Relaxed point defects in SiAsPd6 (Pmc21)

Each is one defect in a periodic cell, named by the atoms that it adds and removes. Nearby atoms may have rearranged, and its site needn't be the most stable one. Unless it was free, the lattice is the bulk crystal's, which may come from another functional.

One interstitial He atom (As8HePd48Si8), relaxed in r2SCAN with the lattice free:
65
Lattice="0.0321 -10.332 0.042 -7.523 -5.1189 -6.2285 7.5794 -5.1651 -6.2589" pbc="T T T"
Pd 0.072 -12.105 -12.374
Pd 0.017 -17.394 -12.275
Pd 2.273 -12.345 -10.359
Pd -2.209 -17.58 -10.339
Si 0.046 -16.478 -10.083
Si 0.07 -11.272 -10.096
Pd -0.023 -13.58 -9.302
He 2.452 -9.217 -9.299
Pd 0.054 -8.403 -9.243
As 3.801 -17.039 -8.66
As -3.746 -11.825 -8.713
As -3.743 -16.833 -8.603
As 3.807 -11.688 -8.581
Pd 1.441 -15.996 -8.272
Pd -1.397 -15.874 -8.257
Pd -1.394 -10.73 -8.33
Pd 1.364 -10.904 -8.056
Pd 2.312 -13.468 -7.46
Pd -5.312 -8.16 -7.457
Pd 5.261 -13.499 -7.431
Pd -2.272 -8.205 -7.432
Pd -5.288 -13.228 -7.285
Pd -2.241 -13.249 -7.303
Pd 5.281 -8.163 -7.257
Si 0.08 -14.366 -7.068
Pd 2.244 -8.086 -7.134
Si 0.014 -9.236 -6.97
Pd -3.743 -10.888 -6.438
Pd 3.799 -5.827 -6.4
Pd -3.791 -5.996 -6.272
Pd 3.757 -11.302 -6.196
Pd 0.016 -12.211 -6.055
Pd -0.068 -7.029 -6.103
As -3.796 -8.634 -5.562
As -3.761 -13.977 -5.528
As 3.778 -13.901 -5.516
As 3.787 -8.959 -5.503
Pd -1.389 -4.732 -5.42
Pd -6.133 -4.662 -5.296
Pd 6.125 -9.927 -5.19
Pd -6.167 -9.724 -5.201
Pd 1.403 -4.673 -5.237
Pd 6.163 -4.653 -5.181
Pd 1.441 -9.916 -5.122
Pd -1.378 -9.757 -5.142
Pd -2.308 -12.274 -4.352
Pd -5.241 -12.213 -4.38
Pd 5.294 -7.219 -4.356
Pd 2.244 -7.207 -4.312
Pd 2.201 -12.5 -4.069
Pd -2.264 -7.195 -4.121
Si -0.043 -6.105 -3.854
Si -0.009 -11.394 -3.827
Pd -3.774 -9.597 -3.307
Pd -3.008 -4.417 -3.328
Pd 3.769 -4.422 -3.271
Pd 3.777 -9.401 -3.133
Pd -0.2 -3.368 -3.071
Pd 0.026 -8.398 -3.002
Pd 1.423 -5.578 -2.075
Pd -1.41 -10.828 -2.041
Pd 1.431 -10.707 -2.038
Pd -1.315 -5.788 -1.788
Si -0.039 -9.271 -0.773
Si -0.042 -4.034 -0.771
